Relaxed structures from a DFT study of an adlayer of atomic Zn on Ni(111)

They can include metastable forms and reference structures, such as a clean host or a free molecule. Learned potentials proposed many of the starting structures, and made any amorphous part.

A slab (Ni64Zn8, net moment 36.4 μB), relaxed in rev-vdW-DF2 with the first 32 atoms held:
72
Lattice="9.8909 0 0 -4.9455 8.5658 0 0 0 22.5" pbc="T T F"
Ni 0 0 6
Ni 2.473 0 6
Ni 4.946 0 6
Ni 7.418 0 6
Ni -1.236 2.141 6
Ni 1.236 2.141 6
Ni 3.709 2.141 6
Ni 6.182 2.141 6
Ni -2.473 4.283 6
Ni 0 4.283 6
Ni 2.473 4.283 6
Ni 4.946 4.283 6
Ni -3.709 6.424 6
Ni -1.236 6.424 6
Ni 1.236 6.424 6
Ni 3.709 6.424 6
Ni 0 1.428 8.019
Ni 2.473 1.428 8.019
Ni 4.946 1.428 8.019
Ni 7.418 1.428 8.019
Ni -1.236 3.569 8.019
Ni 1.236 3.569 8.019
Ni 3.709 3.569 8.019
Ni 6.182 3.569 8.019
Ni -2.473 5.71 8.019
Ni 0 5.71 8.019
Ni 2.473 5.71 8.019
Ni 4.946 5.71 8.019
Ni -3.709 7.852 8.019
Ni -1.236 7.852 8.019
Ni 1.236 7.852 8.019
Ni 3.709 7.852 8.019
Ni 1.243 0.701 10.03
Ni 3.724 0.715 10.026
Ni 8.658 0.71 10.027
Ni 2.483 2.85 10.03
Ni 0.007 2.85 10.04
Ni 4.957 2.852 10.032
Ni 7.423 2.851 10.03
Ni -1.235 4.991 10.029
Ni 1.241 4.995 10.027
Ni 3.719 4.994 10.029
Ni 6.184 4.996 10.025
Ni -2.462 7.129 10.024
Ni 0.008 7.136 10.046
Ni 2.478 7.135 10.043
Ni 4.952 7.13 10.031
Ni 6.191 0.71 10.058
Ni 1.259 2.119 12.049
Ni 2.471 4.278 12.034
Ni 7.42 4.271 12.032
Ni -3.692 6.424 12.046
Ni -2.427 8.555 12.023
Ni 4.936 8.557 12.042
Ni 3.749 2.14 12.054
Ni 6.189 2.13 12.06
Ni 8.644 2.131 12.055
Ni 0.01 4.289 12.05
Ni 4.956 4.261 12.05
Ni -1.197 6.403 12.053
Ni 1.246 6.422 12.056
Ni 3.698 6.42 12.062
Ni 0.021 8.557 12.072
Ni 2.476 8.558 12.066
Zn -0.114 1.311 14.094
Zn 2.607 1.314 14.06
Zn -1.34 3.673 14.068
Zn 1.296 3.65 14.088
Zn 3.607 4.872 14.072
Zn 6.244 4.883 14.093
Zn -2.336 7.228 14.06
Zn 4.833 7.24 14.1

A slab (Ni64Zn8, net moment 36.4 μB), relaxed in rev-vdW-DF2 with the first 32 atoms held:
72
Lattice="9.8909 0 0 -4.9455 8.5658 0 0 0 22.5" pbc="T T F"
Ni 0 0 6
Ni 2.473 0 6
Ni 4.946 0 6
Ni 7.418 0 6
Ni -1.236 2.141 6
Ni 1.236 2.141 6
Ni 3.709 2.141 6
Ni 6.182 2.141 6
Ni -2.473 4.283 6
Ni 0 4.283 6
Ni 2.473 4.283 6
Ni 4.946 4.283 6
Ni -3.709 6.424 6
Ni -1.236 6.424 6
Ni 1.236 6.424 6
Ni 3.709 6.424 6
Ni 0 1.428 8.019
Ni 2.473 1.428 8.019
Ni 4.946 1.428 8.019
Ni 7.418 1.428 8.019
Ni -1.236 3.569 8.019
Ni 1.236 3.569 8.019
Ni 3.709 3.569 8.019
Ni 6.182 3.569 8.019
Ni -2.473 5.71 8.019
Ni 0 5.71 8.019
Ni 2.473 5.71 8.019
Ni 4.946 5.71 8.019
Ni -3.709 7.852 8.019
Ni -1.236 7.852 8.019
Ni 1.236 7.852 8.019
Ni 3.709 7.852 8.019
Ni 1.245 0.708 10.031
Ni 3.71 0.716 10.025
Ni 6.192 0.713 10.024
Ni 8.669 0.715 10.029
Ni 0.006 2.854 10.034
Ni 2.478 2.851 10.031
Ni 4.95 2.857 10.031
Ni 7.423 2.85 10.028
Ni -1.229 4.991 10.038
Ni 1.244 4.984 10.029
Ni 3.721 4.995 10.049
Ni -2.464 7.129 10.037
Ni 0.004 7.13 10.021
Ni 2.484 7.129 10.026
Ni 4.953 7.133 10.044
Ni 6.183 4.993 10.051
Ni 1.248 2.134 12.037
Ni 3.738 2.141 12.049
Ni 6.164 2.132 12.039
Ni -2.471 4.308 12.049
Ni 1.253 6.422 12.028
Ni 0.026 8.545 12.014
Ni 2.489 8.55 12.023
Ni -1.234 2.143 12.061
Ni -0.003 4.287 12.072
Ni 2.503 4.289 12.059
Ni 4.962 4.28 12.084
Ni -3.695 6.418 12.064
Ni -1.226 6.412 12.05
Ni 3.734 6.414 12.068
Ni -4.93 8.539 12.068
Ni -2.442 8.531 12.052
Zn 7.261 2.919 14.026
Zn 1.254 7.853 14.044
Zn 1.294 0.487 14.087
Zn 8.568 0.501 14.096
Zn 3.923 0.635 14.059
Zn -0.014 2.878 14.148
Zn 2.663 2.933 14.089
Zn 1.271 5.179 14.067

A slab (Ni64Zn10, net moment 36 μB), relaxed in rev-vdW-DF2 with the first 32 atoms held:
74
Lattice="9.8909 0 0 -4.9455 8.5658 0 0 0 22.5" pbc="T T F"
Ni 0 0 6
Ni 2.473 0 6
Ni 4.946 0 6
Ni 7.418 0 6
Ni -1.236 2.141 6
Ni 1.236 2.141 6
Ni 3.709 2.141 6
Ni 6.182 2.141 6
Ni -2.473 4.283 6
Ni 0 4.283 6
Ni 2.473 4.283 6
Ni 4.946 4.283 6
Ni -3.709 6.424 6
Ni -1.236 6.424 6
Ni 1.236 6.424 6
Ni 3.709 6.424 6
Ni 0 1.428 8.019
Ni 2.473 1.428 8.019
Ni 4.946 1.428 8.019
Ni 7.418 1.428 8.019
Ni -1.236 3.569 8.019
Ni 1.236 3.569 8.019
Ni 3.709 3.569 8.019
Ni 6.182 3.569 8.019
Ni -2.473 5.71 8.019
Ni 0 5.71 8.019
Ni 2.473 5.71 8.019
Ni 4.946 5.71 8.019
Ni -3.709 7.852 8.019
Ni -1.236 7.852 8.019
Ni 1.236 7.852 8.019
Ni 3.709 7.852 8.019
Ni 1.24 0.709 10.035
Ni 3.716 0.71 10.035
Ni 6.191 0.707 10.032
Ni 8.656 0.707 10.031
Ni 0.006 2.852 10.029
Ni 2.478 2.854 10.035
Ni 4.95 2.851 10.03
Ni 7.424 2.856 10.02
Ni -1.234 4.992 10.02
Ni 1.243 4.999 10.031
Ni 3.716 4.999 10.032
Ni 6.191 4.991 10.021
Ni -2.467 7.136 10.03
Ni 0.01 7.133 10.032
Ni 4.947 7.131 10.032
Ni 2.478 7.135 10.067
Ni 6.202 2.13 12.031
Ni 8.658 2.127 12.025
Ni 0.014 4.287 12.025
Ni 4.954 4.288 12.032
Ni -1.217 6.413 12.032
Ni 6.181 6.414 12.031
Ni 1.244 2.137 12.059
Ni 3.726 2.138 12.063
Ni -2.462 4.276 12.059
Ni 2.485 4.299 12.054
Ni 1.249 6.42 12.084
Ni 3.713 6.422 12.081
Ni 0.03 8.548 12.06
Ni 4.938 8.547 12.054
Ni -2.461 8.552 12.063
Ni 2.483 8.557 12.083
Zn -0.196 1.385 14.091
Zn 5.168 1.389 14.095
Zn 7.44 2.708 14.098
Zn 1.175 3.76 14.091
Zn 3.794 3.757 14.093
Zn -1.098 5.053 14.098
Zn 6.089 5.051 14.097
Zn -3.828 7.684 14.093
Zn -1.09 7.68 14.095
Zn 2.486 1.421 14.191

A slab (Ni64Zn10, net moment 35.9 μB), relaxed in rev-vdW-DF2 with the first 32 atoms held:
74
Lattice="9.8909 0 0 -4.9455 8.5658 0 0 0 22.5" pbc="T T F"
Ni 0 0 6
Ni 2.473 0 6
Ni 4.946 0 6
Ni 7.418 0 6
Ni -1.236 2.141 6
Ni 1.236 2.141 6
Ni 3.709 2.141 6
Ni 6.182 2.141 6
Ni -2.473 4.283 6
Ni 0 4.283 6
Ni 2.473 4.283 6
Ni 4.946 4.283 6
Ni -3.709 6.424 6
Ni -1.236 6.424 6
Ni 1.236 6.424 6
Ni 3.709 6.424 6
Ni 0 1.428 8.019
Ni 2.473 1.428 8.019
Ni 4.946 1.428 8.019
Ni 7.418 1.428 8.019
Ni -1.236 3.569 8.019
Ni 1.236 3.569 8.019
Ni 3.709 3.569 8.019
Ni 6.182 3.569 8.019
Ni -2.473 5.71 8.019
Ni 0 5.71 8.019
Ni 2.473 5.71 8.019
Ni 4.946 5.71 8.019
Ni -3.709 7.852 8.019
Ni -1.236 7.852 8.019
Ni 1.236 7.852 8.019
Ni 3.709 7.852 8.019
Ni 1.242 0.711 10.027
Ni 3.713 0.706 10.028
Ni 8.658 0.706 10.036
Ni 4.956 2.846 10.031
Ni 0.004 2.851 10.038
Ni 2.478 2.852 10.029
Ni 7.419 2.85 10.036
Ni -1.231 4.993 10.027
Ni 1.242 4.993 10.03
Ni 3.713 4.992 10.027
Ni 6.188 4.999 10.022
Ni -2.466 7.136 10.04
Ni 0 7.136 10.028
Ni 2.477 7.142 10.028
Ni 4.956 7.132 10.022
Ni 6.193 0.714 10.054
Ni 3.725 2.136 12.04
Ni -2.463 4.273 12.033
Ni 4.961 4.274 12.025
Ni 1.255 6.419 12.034
Ni 3.719 6.421 12.024
Ni -4.935 8.555 12.037
Ni 2.479 -0.001 12.06
Ni 1.255 2.125 12.056
Ni 6.194 2.133 12.087
Ni 8.651 2.124 12.055
Ni 0.009 4.285 12.055
Ni 2.489 4.276 12.063
Ni -3.7 6.415 12.071
Ni -1.222 6.41 12.055
Ni 0.026 8.564 12.055
Ni 2.484 8.561 12.085
Zn 3.756 0.857 14.08
Zn -0.007 1.269 14.075
Zn 3.889 3.495 14.094
Zn -1.361 3.624 14.076
Zn 1.262 3.563 14.126
Zn 6.175 4.796 14.098
Zn 2.51 5.883 14.092
Zn -2.468 7.124 14.135
Zn 0.153 7.057 14.079
Zn 4.788 7.199 14.097

A slab (Ni64Zn10, net moment 35.9 μB), relaxed in rev-vdW-DF2 with the first 32 atoms held:
74
Lattice="9.8909 0 0 -4.9455 8.5658 0 0 0 22.5" pbc="T T F"
Ni 0 0 6
Ni 2.473 0 6
Ni 4.946 0 6
Ni 7.418 0 6
Ni -1.236 2.141 6
Ni 1.236 2.141 6
Ni 3.709 2.141 6
Ni 6.182 2.141 6
Ni -2.473 4.283 6
Ni 0 4.283 6
Ni 2.473 4.283 6
Ni 4.946 4.283 6
Ni -3.709 6.424 6
Ni -1.236 6.424 6
Ni 1.236 6.424 6
Ni 3.709 6.424 6
Ni 0 1.428 8.019
Ni 2.473 1.428 8.019
Ni 4.946 1.428 8.019
Ni 7.418 1.428 8.019
Ni -1.236 3.569 8.019
Ni 1.236 3.569 8.019
Ni 3.709 3.569 8.019
Ni 6.182 3.569 8.019
Ni -2.473 5.71 8.019
Ni 0 5.71 8.019
Ni 2.473 5.71 8.019
Ni 4.946 5.71 8.019
Ni -3.709 7.852 8.019
Ni -1.236 7.852 8.019
Ni 1.236 7.852 8.019
Ni 3.709 7.852 8.019
Ni 1.245 0.71 10.031
Ni 3.712 0.706 10.029
Ni 8.656 0.711 10.048
Ni 0.002 2.845 10.031
Ni 4.957 2.846 10.027
Ni 7.424 2.848 10.048
Ni 2.477 2.853 10.031
Ni -1.235 4.994 10.025
Ni 1.242 4.997 10.029
Ni 3.716 4.991 10.027
Ni 6.192 4.997 10.026
Ni -2.466 7.135 10.04
Ni 0.001 7.137 10.029
Ni 2.479 7.144 10.027
Ni 4.955 7.132 10.021
Ni 6.191 0.713 10.054
Ni 3.726 2.139 12.034
Ni 0.014 4.267 12.022
Ni 4.963 4.266 12.028
Ni 1.256 6.428 12.033
Ni 3.717 6.42 12.025
Ni 4.948 8.554 12.033
Ni 4.965 0.007 12.06
Ni 7.426 0 12.091
Ni -1.231 2.132 12.088
Ni 1.254 2.132 12.057
Ni 6.2 2.132 12.076
Ni 2.49 4.281 12.061
Ni 7.428 4.257 12.056
Ni -3.703 6.417 12.066
Ni -1.22 6.41 12.059
Ni -2.468 8.56 12.068
Zn 3.721 0.878 14.084
Zn 0.14 1.239 14.079
Zn 3.843 3.506 14.092
Zn 1.194 3.584 14.113
Zn -1.16 4.752 14.096
Zn 6.111 4.811 14.1
Zn 2.5 5.884 14.096
Zn 0.197 7.171 14.095
Zn 4.77 7.204 14.098
Zn -2.484 7.147 14.163

A slab (Ni64Zn10, net moment 35.6 μB), relaxed in rev-vdW-DF2 with the first 32 atoms held:
74
Lattice="9.8909 0 0 -4.9455 8.5658 0 0 0 22.5" pbc="T T F"
Ni 0 0 6
Ni 2.473 0 6
Ni 4.946 0 6
Ni 7.418 0 6
Ni -1.236 2.141 6
Ni 1.236 2.141 6
Ni 3.709 2.141 6
Ni 6.182 2.141 6
Ni -2.473 4.283 6
Ni 0 4.283 6
Ni 2.473 4.283 6
Ni 4.946 4.283 6
Ni -3.709 6.424 6
Ni -1.236 6.424 6
Ni 1.236 6.424 6
Ni 3.709 6.424 6
Ni 0 1.428 8.019
Ni 2.473 1.428 8.019
Ni 4.946 1.428 8.019
Ni 7.418 1.428 8.019
Ni -1.236 3.569 8.019
Ni 1.236 3.569 8.019
Ni 3.709 3.569 8.019
Ni 6.182 3.569 8.019
Ni -2.473 5.71 8.019
Ni 0 5.71 8.019
Ni 2.473 5.71 8.019
Ni 4.946 5.71 8.019
Ni -3.709 7.852 8.019
Ni -1.236 7.852 8.019
Ni 1.236 7.852 8.019
Ni 3.709 7.852 8.019
Ni 1.243 0.717 10.043
Ni 3.716 0.703 10.032
Ni 6.189 0.716 10.043
Ni 8.661 0.703 10.032
Ni 0.01 2.847 10.032
Ni 2.473 2.848 10.031
Ni 4.955 2.847 10.032
Ni 7.418 2.848 10.031
Ni -1.231 4.992 10.02
Ni 1.242 5 10.02
Ni 3.715 4.992 10.02
Ni 6.187 5.001 10.02
Ni -2.467 7.136 10.035
Ni 0.006 7.137 10.033
Ni 2.478 7.136 10.034
Ni 4.951 7.137 10.033
Ni -1.224 2.139 12.035
Ni 3.722 2.139 12.035
Ni -2.456 4.273 12.027
Ni 0.01 4.271 12.03
Ni 2.49 4.273 12.027
Ni 4.956 4.271 12.03
Ni -1.222 6.408 12.038
Ni 3.724 6.408 12.038
Ni 1.249 2.134 12.083
Ni 6.195 2.133 12.083
Ni -3.696 6.408 12.07
Ni 1.25 6.408 12.069
Ni -4.921 8.565 12.064
Ni -2.472 8.563 12.068
Ni 0.024 8.564 12.064
Ni 2.474 8.562 12.068
Zn 3.719 0.882 14.07
Zn 8.658 0.882 14.07
Zn -1.23 3.576 14.051
Zn 3.717 3.577 14.051
Zn 1.248 4.674 14.092
Zn 6.194 4.678 14.092
Zn -2.448 7.064 14.134
Zn 0.02 7.087 14.13
Zn 2.498 7.059 14.134
Zn 4.966 7.091 14.13

A slab (Ni64Zn12, net moment 35.5 μB), relaxed in rev-vdW-DF2 with the first 32 atoms held:
76
Lattice="9.8909 0 0 -4.9455 8.5658 0 0 0 22.5" pbc="T T F"
Ni 0 0 6
Ni 2.473 0 6
Ni 4.946 0 6
Ni 7.418 0 6
Ni -1.236 2.141 6
Ni 1.236 2.141 6
Ni 3.709 2.141 6
Ni 6.182 2.141 6
Ni -2.473 4.283 6
Ni 0 4.283 6
Ni 2.473 4.283 6
Ni 4.946 4.283 6
Ni -3.709 6.424 6
Ni -1.236 6.424 6
Ni 1.236 6.424 6
Ni 3.709 6.424 6
Ni 0 1.428 8.019
Ni 2.473 1.428 8.019
Ni 4.946 1.428 8.019
Ni 7.418 1.428 8.019
Ni -1.236 3.569 8.019
Ni 1.236 3.569 8.019
Ni 3.709 3.569 8.019
Ni 6.182 3.569 8.019
Ni -2.473 5.71 8.019
Ni 0 5.71 8.019
Ni 2.473 5.71 8.019
Ni 4.946 5.71 8.019
Ni -3.709 7.852 8.019
Ni -1.236 7.852 8.019
Ni 1.236 7.852 8.019
Ni 3.709 7.852 8.019
Ni 1.239 0.71 10.032
Ni 3.713 0.718 10.026
Ni 6.186 0.71 10.03
Ni 8.659 0.712 10.043
Ni 0.002 2.853 10.032
Ni 2.479 2.854 10.037
Ni 4.948 2.854 10.036
Ni 7.424 2.853 10.03
Ni -1.232 5.005 10.04
Ni 1.246 4.991 10.026
Ni 3.713 4.992 10.037
Ni 6.18 4.992 10.026
Ni -2.461 7.132 10.041
Ni -0.005 7.13 10.04
Ni 2.476 7.138 10.032
Ni 4.95 7.138 10.032
Ni 1.248 2.136 12.041
Ni 6.193 2.135 12.036
Ni -2.459 4.28 12.033
Ni 0.01 4.281 12.037
Ni -3.695 6.416 12.038
Ni 1.243 6.416 12.037
Ni 3.719 6.417 12.041
Ni -2.458 8.558 12.038
Ni 0.009 8.555 12.033
Ni -1.225 2.142 12.077
Ni 3.722 2.13 12.079
Ni 2.48 4.279 12.08
Ni 4.962 4.278 12.079
Ni -1.227 6.419 12.136
Ni -4.929 8.556 12.076
Ni 2.478 8.556 12.077
Zn 3.728 0.477 14.116
Zn -1.225 3.78 14.111
Zn 1.053 5.102 14.113
Zn 6.396 5.101 14.116
Zn -3.504 7.735 14.109
Zn 1.06 7.737 14.111
Zn 0.116 1.478 14.15
Zn 7.329 1.479 14.155
Zn 2.384 2.786 14.155
Zn 5.068 2.785 14.161
Zn 3.724 5.109 14.155
Zn 3.725 7.727 14.15

A slab (Ni64Zn12, net moment 35.4 μB), relaxed in rev-vdW-DF2 with the first 32 atoms held:
76
Lattice="9.8909 0 0 -4.9455 8.5658 0 0 0 22.5" pbc="T T F"
Ni 0 0 6
Ni 2.473 0 6
Ni 4.946 0 6
Ni 7.418 0 6
Ni -1.236 2.141 6
Ni 1.236 2.141 6
Ni 3.709 2.141 6
Ni 6.182 2.141 6
Ni -2.473 4.283 6
Ni 0 4.283 6
Ni 2.473 4.283 6
Ni 4.946 4.283 6
Ni -3.709 6.424 6
Ni -1.236 6.424 6
Ni 1.236 6.424 6
Ni 3.709 6.424 6
Ni 0 1.428 8.019
Ni 2.473 1.428 8.019
Ni 4.946 1.428 8.019
Ni 7.418 1.428 8.019
Ni -1.236 3.569 8.019
Ni 1.236 3.569 8.019
Ni 3.709 3.569 8.019
Ni 6.182 3.569 8.019
Ni -2.473 5.71 8.019
Ni 0 5.71 8.019
Ni 2.473 5.71 8.019
Ni 4.946 5.71 8.019
Ni -3.709 7.852 8.019
Ni -1.236 7.852 8.019
Ni 1.236 7.852 8.019
Ni 3.709 7.852 8.019
Ni 1.234 0.709 10.037
Ni 3.712 0.718 10.025
Ni 6.191 0.711 10.036
Ni 0.002 2.849 10.031
Ni 7.424 2.849 10.032
Ni 2.482 2.857 10.041
Ni 4.942 2.857 10.044
Ni -1.233 4.992 10.019
Ni 1.244 4.991 10.024
Ni 6.181 4.99 10.026
Ni -2.471 7.134 10.021
Ni 0.006 7.135 10.02
Ni 2.481 7.141 10.036
Ni 4.946 7.14 10.036
Ni 8.658 0.712 10.064
Ni 3.713 4.998 10.051
Ni 1.246 2.136 12.039
Ni 6.194 2.136 12.041
Ni -2.458 4.28 12.036
Ni 0.007 4.282 12.034
Ni -3.703 6.415 12.033
Ni -1.225 6.416 12.022
Ni 1.255 6.417 12.031
Ni -2.462 8.549 12.034
Ni 0.01 8.551 12.032
Ni -1.224 2.141 12.094
Ni 3.719 2.116 12.097
Ni 2.471 4.283 12.089
Ni 4.968 4.284 12.095
Ni 3.719 6.444 12.067
Ni -4.934 8.55 12.106
Ni 2.482 8.55 12.105
Zn 3.716 0.478 14.144
Zn 0.089 1.435 14.135
Zn 7.36 1.438 14.131
Zn -1.219 3.756 14.142
Zn 1.083 5.092 14.147
Zn 3.716 5.126 14.128
Zn 6.357 5.088 14.142
Zn -3.614 7.725 14.108
Zn 1.16 7.723 14.104
Zn 2.369 2.775 14.162
Zn 5.061 2.768 14.159
Zn -1.23 6.413 14.54

A slab (Ni64Zn12, net moment 35.3 μB), relaxed in rev-vdW-DF2 with the first 32 atoms held:
76
Lattice="9.8909 0 0 -4.9455 8.5658 0 0 0 22.5" pbc="T T F"
Ni 0 0 6
Ni 2.473 0 6
Ni 4.946 0 6
Ni 7.418 0 6
Ni -1.236 2.141 6
Ni 1.236 2.141 6
Ni 3.709 2.141 6
Ni 6.182 2.141 6
Ni -2.473 4.283 6
Ni 0 4.283 6
Ni 2.473 4.283 6
Ni 4.946 4.283 6
Ni -3.709 6.424 6
Ni -1.236 6.424 6
Ni 1.236 6.424 6
Ni 3.709 6.424 6
Ni 0 1.428 8.019
Ni 2.473 1.428 8.019
Ni 4.946 1.428 8.019
Ni 7.418 1.428 8.019
Ni -1.236 3.569 8.019
Ni 1.236 3.569 8.019
Ni 3.709 3.569 8.019
Ni 6.182 3.569 8.019
Ni -2.473 5.71 8.019
Ni 0 5.71 8.019
Ni 2.473 5.71 8.019
Ni 4.946 5.71 8.019
Ni -3.709 7.852 8.019
Ni -1.236 7.852 8.019
Ni 1.236 7.852 8.019
Ni 3.709 7.852 8.019
Ni 1.244 0.713 10.024
Ni 3.714 0.711 10.031
Ni 6.188 0.709 10.045
Ni 8.659 0.712 10.025
Ni 4.962 2.845 10.03
Ni -0.001 2.857 10.023
Ni 2.479 2.856 10.027
Ni 7.425 2.852 10.046
Ni -1.242 5.002 10.034
Ni 1.237 4.996 10.028
Ni 3.712 4.99 10.027
Ni 6.186 4.994 10.031
Ni -2.473 7.139 10.041
Ni -0.007 7.14 10.034
Ni 2.471 7.137 10.021
Ni 4.95 7.133 10.025
Ni 3.727 2.146 12.033
Ni 1.247 2.155 12.029
Ni -0.006 4.286 12.034
Ni 4.95 4.263 12.033
Ni 1.232 6.428 12.035
Ni 3.705 6.407 12.03
Ni -4.933 8.56 12.035
Ni 2.478 0.012 12.068
Ni 4.96 0.002 12.08
Ni -1.192 2.113 12.061
Ni 6.209 2.123 12.096
Ni 2.47 4.285 12.071
Ni 7.421 4.269 12.08
Ni -1.243 6.428 12.082
Ni 6.174 6.415 12.068
Ni 2.523 8.54 12.053
Zn 6.368 0.609 14.134
Zn 0.972 0.938 14.111
Zn 3.697 0.895 14.138
Zn 7.566 2.753 14.138
Zn 1.085 3.527 14.112
Zn 3.795 3.517 14.097
Zn 6.007 4.931 14.138
Zn 2.437 5.862 14.113
Zn 4.613 7.268 14.113
Zn -1.158 4.941 14.172
Zn 0.083 7.089 14.175
Zn -2.589 7.206 14.194

A slab (Ni64Zn12, net moment 35.5 μB), relaxed in rev-vdW-DF2 with the first 32 atoms held:
76
Lattice="9.8909 0 0 -4.9455 8.5658 0 0 0 22.5" pbc="T T F"
Ni 0 0 6
Ni 2.473 0 6
Ni 4.946 0 6
Ni 7.418 0 6
Ni -1.236 2.141 6
Ni 1.236 2.141 6
Ni 3.709 2.141 6
Ni 6.182 2.141 6
Ni -2.473 4.283 6
Ni 0 4.283 6
Ni 2.473 4.283 6
Ni 4.946 4.283 6
Ni -3.709 6.424 6
Ni -1.236 6.424 6
Ni 1.236 6.424 6
Ni 3.709 6.424 6
Ni 0 1.428 8.019
Ni 2.473 1.428 8.019
Ni 4.946 1.428 8.019
Ni 7.418 1.428 8.019
Ni -1.236 3.569 8.019
Ni 1.236 3.569 8.019
Ni 3.709 3.569 8.019
Ni 6.182 3.569 8.019
Ni -2.473 5.71 8.019
Ni 0 5.71 8.019
Ni 2.473 5.71 8.019
Ni 4.946 5.71 8.019
Ni -3.709 7.852 8.019
Ni -1.236 7.852 8.019
Ni 1.236 7.852 8.019
Ni 3.709 7.852 8.019
Ni 1.239 0.714 10.03
Ni 3.714 0.714 10.03
Ni 6.193 0.707 10.04
Ni 8.649 0.706 10.039
Ni 0.004 2.851 10.028
Ni 2.477 2.853 10.041
Ni 4.948 2.851 10.03
Ni 7.422 2.86 10.024
Ni -1.235 4.996 10.035
Ni 1.242 4.995 10.029
Ni 3.71 4.995 10.03
Ni 6.187 4.996 10.036
Ni -2.469 7.134 10.035
Ni -0.003 7.133 10.024
Ni 2.477 7.147 10.038
Ni 4.955 7.133 10.024
Ni -1.227 2.132 12.031
Ni 6.196 2.134 12.035
Ni 0.011 4.276 12.034
Ni 4.956 4.278 12.039
Ni 1.249 6.421 12.031
Ni 3.719 6.423 12.034
Ni -4.939 8.558 12.035
Ni -2.463 8.559 12.039
Ni 0.013 8.557 12.035
Ni 1.241 2.132 12.075
Ni 3.725 2.132 12.075
Ni -2.461 4.271 12.078
Ni 2.483 4.284 12.075
Ni -3.703 6.421 12.079
Ni -1.22 6.42 12.078
Ni 2.481 8.561 12.138
Zn -0.179 1.313 14.108
Zn 2.485 1.303 14.146
Zn 5.149 1.31 14.102
Zn 7.434 2.617 14.112
Zn 1.146 3.621 14.149
Zn 3.824 3.619 14.146
Zn 2.483 5.923 14.107
Zn -2.458 7.25 14.15
Zn 0.215 7.243 14.112
Zn 4.761 7.245 14.108
Zn -1.115 4.926 14.155
Zn 6.093 4.928 14.15

A slab (Ni64Zn14, net moment 34.5 μB), relaxed in rev-vdW-DF2 with the first 32 atoms held:
78
Lattice="9.8909 0 0 -4.9455 8.5658 0 0 0 22.5" pbc="T T F"
Ni 0 0 6
Ni 2.473 0 6
Ni 4.946 0 6
Ni 7.418 0 6
Ni -1.236 2.141 6
Ni 1.236 2.141 6
Ni 3.709 2.141 6
Ni 6.182 2.141 6
Ni -2.473 4.283 6
Ni 0 4.283 6
Ni 2.473 4.283 6
Ni 4.946 4.283 6
Ni -3.709 6.424 6
Ni -1.236 6.424 6
Ni 1.236 6.424 6
Ni 3.709 6.424 6
Ni 0 1.428 8.019
Ni 2.473 1.428 8.019
Ni 4.946 1.428 8.019
Ni 7.418 1.428 8.019
Ni -1.236 3.569 8.019
Ni 1.236 3.569 8.019
Ni 3.709 3.569 8.019
Ni 6.182 3.569 8.019
Ni -2.473 5.71 8.019
Ni 0 5.71 8.019
Ni 2.473 5.71 8.019
Ni 4.946 5.71 8.019
Ni -3.709 7.852 8.019
Ni -1.236 7.852 8.019
Ni 1.236 7.852 8.019
Ni 3.709 7.852 8.019
Ni 1.238 0.714 10.039
Ni 3.707 0.715 10.03
Ni 6.184 0.715 10.022
Ni 8.659 0.715 10.03
Ni 0.003 2.854 10.039
Ni 2.474 2.854 10.039
Ni 4.947 2.854 10.034
Ni 7.421 2.853 10.034
Ni -1.233 4.995 10.034
Ni 1.237 4.992 10.03
Ni 3.709 4.996 10.034
Ni 6.184 4.996 10.028
Ni -2.471 7.138 10.034
Ni 0 7.136 10.022
Ni 2.476 7.136 10.021
Ni 4.946 7.138 10.034
Ni 1.245 6.43 12.033
Ni 0.015 8.557 12.03
Ni 2.472 8.555 12.033
Ni -1.232 2.134 12.072
Ni 1.242 2.138 12.072
Ni 3.718 2.134 12.067
Ni 6.189 2.128 12.065
Ni -2.467 4.28 12.062
Ni 0.009 4.283 12.072
Ni 2.479 4.283 12.068
Ni 4.958 4.279 12.057
Ni -3.7 6.415 12.057
Ni -1.221 6.425 12.065
Ni 3.711 6.423 12.062
Ni -4.942 8.56 12.068
Ni -2.462 8.562 12.067
Zn 1.235 7.853 14.079
Zn 3.907 0.599 14.155
Zn 8.466 0.593 14.156
Zn 1.245 0.702 14.231
Zn 4.973 2.791 14.183
Zn 7.397 2.788 14.184
Zn 0.002 2.854 14.232
Zn 2.487 2.854 14.231
Zn -1.189 5.048 14.184
Zn 3.678 5.043 14.181
Zn 1.247 5.22 14.156
Zn -2.404 7.147 14.183
Zn 4.889 7.142 14.181
Zn 6.186 4.994 14.271
